Relaxed structures: P63/mmc SrCuAs(11-20) on I4/mmm Sr4As2O(101)

2 cells of SrCuAs(11-20) on 3 of Sr4As2O(101), with [1-101] along [1-3-1]; the film is strained by −0.1% and −1.2% in the plane and +0.4% along its normal. The learned potential PET-MAD placed the film on the substrate, for up to three pairs of terminations. DFT then relaxed up to 6 Å on each side of the interface, with the rest of the substrate held and the rest of the film rigid, and the same atoms of each slab alone.

The interface (74 As, 44 Cu, 15 O and 104 Sr atoms), relaxed in r2SCAN+rVV10:
237
Lattice="-7.2583 -8.5025 0 7.2583 -8.5025 0 0 0 60.48" pbc="T T F"
Sr -2.425 -10.311 7.388
Sr 2.414 -10.311 7.388
Sr -0.005 -1.808 7.388
O -4.843 -9.693 7.571
O -0.004 -9.693 7.571
O 4.834 -9.693 7.571
Sr -4.844 -7.552 8.652
Sr -0.005 -7.552 8.652
Sr 4.833 -7.552 8.652
As -2.42 -12.968 9.277
As 2.419 -12.968 9.277
As 0 -4.466 9.277
Sr -4.84 -10.999 9.646
Sr -0.001 -10.999 9.646
Sr 4.838 -10.999 9.646
As -2.423 -8.685 10.366
As 2.416 -8.685 10.366
As -0.004 -0.183 10.366
Sr 0 -14.178 11.32
Sr -2.419 -5.675 11.32
Sr 2.42 -5.675 11.32
Sr -2.42 -11.445 12.071
O 0 -11.411 12.076
Sr 2.419 -11.445 12.071
O -2.419 -2.908 12.076
Sr -0.001 -2.942 12.071
O 2.42 -2.908 12.076
Sr -4.839 -8.79 12.857
Sr 0 -8.79 12.857
Sr 4.839 -8.79 12.857
As -4.839 -5.807 13.743
As 0 -5.807 13.743
As 4.839 -5.807 13.743
Sr 0 -12.186 14.373
Sr -2.419 -3.683 14.373
Sr 2.419 -3.683 14.373
As -2.419 -10.063 15.003
As 2.419 -10.063 15.003
As 0 -1.56 15.003
Sr 0 -15.582 15.888
Sr -2.419 -7.08 15.888
Sr 2.419 -7.08 15.888
Sr -2.419 -12.874 16.692
O 0 -12.874 16.692
Sr 2.419 -12.874 16.692
O -2.419 -4.372 16.692
Sr 0 -4.372 16.692
O 2.419 -4.372 16.692
Sr -4.839 -10.167 17.496
Sr 0 -10.167 17.496
Sr 4.839 -10.167 17.496
As -4.839 -7.184 18.381
As 0 -7.184 18.381
As 4.839 -7.184 18.381
Sr 0 -13.563 19.012
Sr -2.419 -5.06 19.012
Sr 2.419 -5.06 19.012
As -2.419 -11.44 19.642
As 2.419 -11.44 19.642
As 0 -2.937 19.642
Sr 0 -16.959 20.527
Sr -2.419 -8.456 20.527
Sr 2.419 -8.456 20.527
O 0 -14.251 21.331
Sr -4.839 -5.749 21.331
O -2.419 -5.749 21.331
Sr 0 -5.749 21.331
O 2.419 -5.749 21.331
Sr 4.839 -5.749 21.331
Sr 0 -11.544 22.135
Sr -2.419 -3.041 22.135
Sr 2.419 -3.041 22.135
As -4.839 -8.56 23.02
As 0 -8.56 23.02
As 4.839 -8.56 23.02
Sr 0 -14.94 23.65
Sr -2.419 -6.437 23.65
Sr 2.419 -6.437 23.65
As -2.423 -12.778 24.216
As 2.42 -12.793 24.224
As -0.001 -4.227 24.215
Sr 2.406 -9.743 25.101
Sr -2.338 -9.732 25.155
Sr -0.128 -1.219 25.193
Sr -0.009 -7.066 25.866
O -0.02 -15.615 26.041
O -2.418 -7.164 25.985
O 2.409 -7.197 25.983
Sr 4.825 -7.126 26.04
Sr -4.85 -7.303 26.108
Sr 0.015 -12.993 26.446
Sr -2.467 -4.409 26.605
Sr 2.478 -4.223 26.664
As 0.052 -9.88 27.331
As 4.744 -9.861 27.755
As -4.624 -9.847 28.051
Sr 2.302 -7.578 28.353
As 0.022 -5.4 28.415
Sr -2.267 -7.537 28.524
As -2.579 -13.934 28.605
As -4.782 -5.621 28.616
Sr -0.154 -15.839 28.846
Sr 2.197 -11.266 28.947
Sr -1.93 -11.133 29.193
Sr 0.02 -2.557 29.316
Cu -0.443 -5.723 30.693
Sr -3.882 -5.524 31.608
Sr 3.643 -5.53 31.605
Sr -4.019 -9.655 31.724
As -1.534 -7.625 31.693
As 1.216 -11.713 31.839
As 5.91 -7.769 31.815
As 1.188 -3.584 31.903
Sr 3.677 -9.775 31.98
Cu -1.068 -11.817 32.117
Cu -1.129 -3.717 32.136
Cu -6.38 -7.664 32.179
Sr -0.044 -9.561 33.77
As -2.58 -11.842 33.873
As 2.448 -7.651 33.913
Cu -2.524 -7.626 33.907
Sr -0.01 -5.737 33.906
As -2.581 -3.475 33.946
Sr -0.099 -13.995 33.971
Cu 2.275 -11.873 33.99
Cu 4.839 -7.665 33.993
As -4.914 -7.64 33.976
Cu 2.3 -3.466 33.994
Sr -0.107 -1.378 33.985
Cu -1.304 -11.857 36.024
Sr -3.719 -9.785 36.044
Cu 1.154 -7.679 36.048
Sr 3.558 -5.554 36.047
As 1.1 -11.892 36.072
Sr 3.542 -9.778 36.069
Cu -6.142 -7.666 36.076
As -1.303 -7.673 36.054
As 5.987 -7.659 36.095
Sr -3.727 -5.542 36.06
Cu -1.297 -3.468 36.051
As 1.12 -3.449 36.087
Sr -0.087 -14.044 38.176
As -2.504 -11.918 38.177
Cu 2.33 -11.918 38.177
Sr -0.087 -9.792 38.177
As -4.928 -7.667 38.177
Cu -2.504 -7.667 38.177
As 2.33 -7.667 38.177
Cu 4.754 -7.666 38.177
Sr -0.087 -5.541 38.176
As -2.504 -3.415 38.177
Cu 2.33 -3.415 38.177
Sr -0.087 -1.289 38.177
Cu -1.299 -11.918 40.307
As 1.125 -11.918 40.307
Sr -3.717 -9.792 40.307
Sr 3.542 -9.792 40.307
Cu -6.133 -7.667 40.307
As -1.299 -7.666 40.307
Cu 1.125 -7.666 40.307
As 5.96 -7.667 40.307
Sr -3.716 -5.541 40.307
Sr 3.542 -5.541 40.307
Cu -1.299 -3.415 40.307
As 1.125 -3.415 40.307
Sr -0.087 -14.044 42.437
As -2.504 -11.918 42.437
Cu 2.33 -11.918 42.437
Sr -0.087 -9.792 42.437
As -4.928 -7.667 42.437
Cu -2.504 -7.667 42.437
As 2.33 -7.667 42.437
Cu 4.754 -7.666 42.437
Sr -0.087 -5.541 42.437
As -2.504 -3.415 42.437
Cu 2.33 -3.415 42.437
Sr -0.087 -1.289 42.437
Cu -1.299 -11.918 44.567
As 1.125 -11.918 44.567
Sr -3.717 -9.792 44.567
Sr 3.542 -9.792 44.567
Cu -6.133 -7.667 44.567
As -1.299 -7.666 44.567
Cu 1.125 -7.666 44.567
As 5.96 -7.667 44.567
Sr -3.716 -5.541 44.567
Sr 3.542 -5.541 44.567
Cu -1.299 -3.415 44.567
As 1.125 -3.415 44.567
Sr -0.087 -14.044 46.697
As -2.504 -11.918 46.697
Cu 2.33 -11.918 46.697
Sr -0.087 -9.792 46.697
As -4.928 -7.667 46.697
Cu -2.504 -7.667 46.697
As 2.33 -7.667 46.697
Cu 4.754 -7.666 46.697
Sr -0.087 -5.541 46.697
As -2.504 -3.415 46.697
Cu 2.33 -3.415 46.697
Sr -0.087 -1.289 46.697
Cu -1.298 -11.918 48.815
As 1.13 -11.92 48.796
Sr -3.717 -9.793 48.806
Sr 3.541 -9.793 48.806
Cu -6.133 -7.666 48.817
As -1.302 -7.669 48.798
Cu 1.125 -7.666 48.817
As 5.956 -7.669 48.798
Sr -3.716 -5.543 48.806
Sr 3.542 -5.543 48.806
Cu -1.298 -3.415 48.815
As 1.129 -3.418 48.796
Sr -0.088 -14.045 50.923
Cu 2.276 -11.917 50.935
Sr -0.088 -9.794 50.924
Cu -2.448 -7.665 50.937
Cu 4.811 -7.665 50.937
Sr -0.088 -5.542 50.923
Cu 2.276 -3.414 50.935
Sr -0.088 -1.291 50.924
As -2.553 -11.918 50.951
As -4.878 -7.667 50.956
As 2.38 -7.667 50.956
As -2.553 -3.416 50.951
Cu -1.011 -11.924 52.734
Cu -6.426 -7.669 52.732
Cu 0.833 -7.669 52.732
Cu -1.011 -3.421 52.734
As 1.27 -11.924 53.105
Sr -3.714 -9.794 53.069
Sr 3.544 -9.794 53.069
As -1.442 -7.672 53.107
As 5.816 -7.672 53.107
Sr -3.716 -5.541 53.07
Sr 3.542 -5.541 53.07
As 1.27 -3.421 53.105

The strained slab of P63/mmc SrCuAs(11-20) alone (44 As, 44 Cu and 44 Sr atoms), relaxed in r2SCAN+rVV10:
132
Lattice="-7.2583 -8.5025 0 7.2583 -8.5025 0 0 0 35.84" pbc="T T F"
Cu -0.199 -5.642 6.978
As -1.49 -7.544 7.445
As 1.156 -3.64 7.405
As 1.219 -11.889 7.53
Sr -3.748 -9.756 7.514
Sr -3.796 -5.512 7.534
Sr 3.508 -9.782 7.611
As 5.802 -7.704 7.552
Sr 3.52 -5.63 7.605
Cu -1.051 -11.897 7.873
Cu -6.449 -7.682 7.884
Cu -1.116 -3.555 7.907
Sr -0.043 -9.611 9.492
As -2.608 -11.866 9.619
Cu 2.227 -3.493 9.636
Sr -0.118 -14.035 9.7
Cu 2.237 -11.9 9.707
As -4.913 -7.71 9.662
As 2.386 -7.668 9.713
Cu 4.794 -7.686 9.744
Cu -2.499 -7.605 9.663
As -2.6 -3.424 9.702
Sr -0.138 -1.327 9.68
Sr -0.058 -5.665 9.818
Cu -1.326 -11.876 11.765
As 1.081 -11.902 11.815
Sr -3.738 -9.801 11.788
Sr 3.516 -9.787 11.811
Cu -6.15 -7.691 11.801
As -1.332 -7.703 11.819
Cu 1.117 -7.707 11.821
As 5.967 -7.679 11.844
Sr 3.541 -5.564 11.808
Sr -3.757 -5.544 11.804
Cu -1.317 -3.43 11.807
As 1.105 -3.421 11.806
Sr -0.109 -14.052 13.925
As -2.527 -11.926 13.925
Cu 2.308 -11.926 13.925
Sr -0.11 -9.8 13.925
As -4.95 -7.674 13.925
Cu -2.527 -7.675 13.925
As 2.308 -7.674 13.925
Cu 4.731 -7.674 13.925
Sr -0.109 -5.549 13.925
As -2.527 -3.423 13.925
Cu 2.308 -3.423 13.925
Sr -0.11 -1.297 13.925
Cu -1.322 -11.926 16.055
As 1.102 -11.926 16.055
Sr -3.739 -9.8 16.055
Sr 3.519 -9.8 16.055
Cu -6.156 -7.675 16.055
As -1.321 -7.675 16.055
Cu 1.102 -7.675 16.055
As 5.937 -7.675 16.055
Sr -3.738 -5.549 16.055
Sr 3.52 -5.549 16.055
Cu -1.322 -3.423 16.055
As 1.102 -3.423 16.055
Sr -0.109 -14.052 18.185
As -2.527 -11.926 18.185
Cu 2.308 -11.926 18.185
Sr -0.11 -9.8 18.185
As -4.95 -7.674 18.185
Cu -2.527 -7.675 18.185
As 2.308 -7.674 18.185
Cu 4.731 -7.674 18.185
Sr -0.109 -5.549 18.185
As -2.527 -3.423 18.185
Cu 2.308 -3.423 18.185
Sr -0.11 -1.297 18.185
Cu -1.322 -11.926 20.315
As 1.102 -11.926 20.315
Sr -3.739 -9.8 20.315
Sr 3.519 -9.8 20.315
Cu -6.156 -7.675 20.315
As -1.321 -7.675 20.315
Cu 1.102 -7.675 20.315
As 5.937 -7.675 20.315
Sr -3.738 -5.549 20.315
Sr 3.52 -5.549 20.315
Cu -1.322 -3.423 20.315
As 1.102 -3.423 20.315
Sr -0.109 -14.052 22.445
As -2.527 -11.926 22.445
Cu 2.308 -11.926 22.445
Sr -0.11 -9.8 22.445
As -4.95 -7.674 22.445
Cu -2.527 -7.675 22.445
As 2.308 -7.674 22.445
Cu 4.731 -7.674 22.445
Sr -0.109 -5.549 22.445
As -2.527 -3.423 22.445
Cu 2.308 -3.423 22.445
Sr -0.11 -1.297 22.445
As 1.107 -11.928 24.545
As -1.325 -7.677 24.547
As 5.933 -7.677 24.547
As 1.107 -3.426 24.545
Cu -1.321 -11.925 24.563
Sr -3.739 -9.8 24.554
Sr 3.519 -9.8 24.554
Cu -6.155 -7.674 24.565
Cu 1.103 -7.674 24.565
Sr -3.739 -5.551 24.554
Sr 3.519 -5.551 24.554
Cu -1.321 -3.423 24.563
Sr -0.111 -14.053 26.671
As -2.575 -11.926 26.699
Cu 2.253 -11.925 26.683
Sr -0.11 -9.802 26.673
As -4.901 -7.675 26.705
Cu -2.47 -7.673 26.686
As 2.357 -7.675 26.705
Cu 4.788 -7.673 26.686
Sr -0.111 -5.551 26.671
As -2.575 -3.424 26.699
Cu 2.253 -3.422 26.683
Sr -0.11 -1.299 26.673
Cu -1.033 -11.932 28.482
Cu -6.448 -7.677 28.48
Cu 0.81 -7.677 28.48
Cu -1.033 -3.429 28.482
Sr -3.737 -9.802 28.817
Sr 3.521 -9.802 28.817
Sr -3.738 -5.549 28.818
Sr 3.52 -5.549 28.818
As 1.248 -11.932 28.853
As -1.465 -7.68 28.855
As 5.794 -7.68 28.855
As 1.248 -3.429 28.853

The interface (74 As, 44 Cu, 15 O and 104 Sr atoms), relaxed in r2SCAN+rVV10:
237
Lattice="-7.2583 -8.5025 0 7.2583 -8.5025 0 0 0 60.48" pbc="T T F"
Sr -4.855 -7.41 7.562
Sr -0.016 -7.41 7.562
Sr 4.822 -7.41 7.562
As -2.419 -13.131 8.266
As 2.42 -13.131 8.266
Sr -4.838 -11.178 8.271
Sr 0.001 -11.178 8.271
Sr 4.84 -11.178 8.271
As 0.001 -4.629 8.266
As -2.431 -8.751 9.045
As 2.408 -8.751 9.045
As -0.012 -0.249 9.045
Sr -0.003 -14.252 10.203
Sr -2.422 -5.749 10.203
Sr 2.417 -5.749 10.203
Sr -2.42 -11.475 10.825
Sr 2.418 -11.475 10.825
O -0.001 -11.417 10.766
Sr -0.001 -2.972 10.825
O -2.421 -2.914 10.766
O 2.418 -2.914 10.766
Sr -4.842 -8.875 11.587
Sr -0.003 -8.875 11.587
Sr 4.836 -8.875 11.587
As -4.839 -5.807 12.515
As 0 -5.807 12.515
As 4.839 -5.807 12.515
Sr 0 -12.186 13.145
Sr -2.419 -3.683 13.145
Sr 2.419 -3.683 13.145
As -2.419 -10.063 13.775
As 2.419 -10.063 13.775
As 0 -1.56 13.775
Sr 0 -15.582 14.661
Sr -2.419 -7.08 14.661
Sr 2.419 -7.08 14.661
Sr -2.419 -12.874 15.464
O 0 -12.874 15.464
Sr 2.419 -12.874 15.464
O -2.419 -4.372 15.464
Sr 0 -4.372 15.464
O 2.419 -4.372 15.464
Sr -4.839 -10.167 16.268
Sr 0 -10.167 16.268
Sr 4.839 -10.167 16.268
As -4.839 -7.184 17.154
As 0 -7.184 17.154
As 4.839 -7.184 17.154
Sr 0 -13.563 17.784
Sr -2.419 -5.06 17.784
Sr 2.419 -5.06 17.784
As -2.419 -11.44 18.414
As 2.419 -11.44 18.414
As 0 -2.937 18.414
Sr 0 -16.959 19.299
Sr -2.419 -8.456 19.299
Sr 2.419 -8.456 19.299
O 0 -14.251 20.103
Sr -4.839 -5.749 20.103
O -2.419 -5.749 20.103
Sr 0 -5.749 20.103
O 2.419 -5.749 20.103
Sr 4.839 -5.749 20.103
Sr 0 -11.544 20.907
Sr -2.419 -3.041 20.907
Sr 2.419 -3.041 20.907
As -4.839 -8.56 21.792
As 0 -8.56 21.792
As 4.839 -8.56 21.792
Sr 0 -14.94 22.423
Sr -2.419 -6.437 22.423
Sr 2.419 -6.437 22.423
As -2.419 -12.816 23.053
As 2.419 -12.816 23.053
As 0 -4.314 23.053
Sr -2.419 -9.833 23.938
Sr 2.419 -9.833 23.938
Sr 0 -1.331 23.938
O -0.005 -15.647 24.795
Sr -4.85 -7.2 24.754
Sr -0.021 -7.173 24.768
O -2.425 -7.141 24.757
Sr 4.879 -7.144 24.754
O 2.434 -6.989 24.758
Sr 2.384 -4.394 25.348
Sr -2.488 -4.471 25.439
Sr 0.059 -12.98 25.517
As -0.052 -9.966 26.309
As 4.841 -9.928 26.305
As -4.821 -9.945 26.439
Sr 2.519 -7.443 27.093
Sr -2.482 -7.6 27.221
Sr 0.026 -16.156 27.302
As -4.852 -5.716 27.494
As -0.075 -5.599 27.555
As -2.278 -14.162 27.862
Sr -0.022 -2.617 27.979
Sr 2.442 -11.255 28.221
Sr -2.453 -11.072 28.195
O 2.391 -9.021 28.826
Sr 0.215 -8.306 29.041
Sr 4.571 -8.633 29.287
O -2.206 -8.873 29.382
O -0.136 -0.703 29.377
Sr -4.82 -8.652 29.562
Sr -1.209 -13.566 31.116
Sr -1.147 -5.01 31.222
As -3.515 -11.382 31.524
As 3.901 -11.174 31.491
As 1.242 -15.372 31.737
Sr 6.524 -9.23 31.689
Sr -1.447 -9.149 31.676
As 1.128 -7.073 31.724
Cu 1.576 -11.234 31.822
Cu 3.45 -7.046 31.889
Cu 1.51 -2.893 31.929
Cu -3.76 -6.913 32.051
As 0.014 -11.309 33.625
Cu -2.397 -11.357 33.697
Sr 2.503 -9.16 33.714
As 4.989 -7.034 33.675
Cu -2.356 -2.799 33.691
Cu 0.114 -15.475 33.813
Sr 2.493 -13.309 33.767
Sr -4.757 -9.164 33.826
As -2.281 -6.978 33.805
Cu 0.092 -7.024 33.833
Sr 2.494 -4.973 33.766
As 0.047 -2.879 33.751
Sr -1.128 -13.405 35.824
Cu 1.277 -11.272 35.831
Sr -1.12 -9.174 35.838
Sr 6.129 -9.161 35.835
Cu 3.725 -7.049 35.844
As -3.539 -11.299 35.861
As 3.717 -11.266 35.854
As -5.968 -7.023 35.904
Cu -3.562 -7.009 35.881
As 1.304 -7.049 35.906
Sr -1.128 -4.905 35.866
Cu 1.302 -2.814 35.869
Cu 0.086 -15.538 37.978
Sr 2.504 -13.412 37.978
Cu -2.338 -11.287 37.978
As 0.086 -11.287 37.978
Sr -4.755 -9.161 37.978
Sr 2.503 -9.161 37.978
As -2.337 -7.035 37.978
Cu 0.086 -7.035 37.978
As 4.921 -7.035 37.978
Sr 2.504 -4.91 37.978
Cu -2.338 -2.784 37.978
As 0.086 -2.784 37.978
Sr -1.125 -13.412 40.108
As -3.543 -11.287 40.108
Cu 1.292 -11.287 40.108
As 3.715 -11.287 40.108
Sr -1.126 -9.16 40.108
Sr 6.132 -9.161 40.108
As -5.966 -7.035 40.108
Cu -3.543 -7.035 40.108
As 1.292 -7.035 40.108
Cu 3.715 -7.035 40.108
Sr -1.125 -4.91 40.108
Cu 1.292 -2.784 40.108
Cu 0.086 -15.538 42.238
Sr 2.504 -13.412 42.238
Cu -2.338 -11.287 42.238
As 0.086 -11.287 42.238
Sr -4.755 -9.161 42.238
Sr 2.503 -9.161 42.238
As -2.337 -7.035 42.238
Cu 0.086 -7.035 42.238
As 4.921 -7.035 42.238
Sr 2.504 -4.91 42.238
Cu -2.338 -2.784 42.238
As 0.086 -2.784 42.238
Sr -1.125 -13.412 44.368
As -3.543 -11.287 44.368
Cu 1.292 -11.287 44.368
As 3.715 -11.287 44.368
Sr -1.126 -9.16 44.368
Sr 6.132 -9.161 44.368
As -5.966 -7.035 44.368
Cu -3.543 -7.035 44.368
As 1.292 -7.035 44.368
Cu 3.715 -7.035 44.368
Sr -1.125 -4.91 44.368
Cu 1.292 -2.784 44.368
Cu 0.086 -15.538 46.498
Sr 2.504 -13.412 46.498
Cu -2.338 -11.287 46.498
As 0.086 -11.287 46.498
Sr -4.755 -9.161 46.498
Sr 2.503 -9.161 46.498
As -2.337 -7.035 46.498
Cu 0.086 -7.035 46.498
As 4.921 -7.035 46.498
Sr 2.504 -4.91 46.498
Cu -2.338 -2.784 46.498
As 0.086 -2.784 46.498
Sr -1.126 -13.414 48.607
As -3.538 -11.289 48.598
Cu 1.293 -11.286 48.616
As 3.72 -11.289 48.598
Sr -1.126 -9.161 48.607
Sr 6.132 -9.161 48.607
As -5.97 -7.038 48.599
Cu -3.542 -7.035 48.618
As 1.288 -7.038 48.599
Cu 3.716 -7.035 48.618
Sr -1.126 -4.911 48.607
Cu 1.293 -2.784 48.616
Cu 0.143 -15.537 50.738
Sr 2.502 -13.414 50.724
Cu -2.392 -11.286 50.736
Cu 4.866 -11.286 50.736
Sr -4.755 -9.163 50.725
Sr 2.503 -9.163 50.725
Cu 0.143 -7.034 50.738
Sr 2.502 -4.911 50.724
As 0.038 -11.287 50.752
As -2.288 -7.036 50.757
As 4.97 -7.036 50.757
As 0.038 -2.784 50.752
Cu 1.58 -11.293 52.535
Cu -3.835 -7.038 52.533
Cu 3.423 -7.038 52.533
Cu 1.58 -2.79 52.535
As 1.148 -15.543 52.908
Sr -1.125 -13.412 52.871
As -3.398 -11.293 52.906
As 3.861 -11.293 52.906
Sr -1.124 -9.162 52.87
Sr 6.135 -9.162 52.87
As 1.149 -7.04 52.908
Sr -1.125 -4.91 52.871
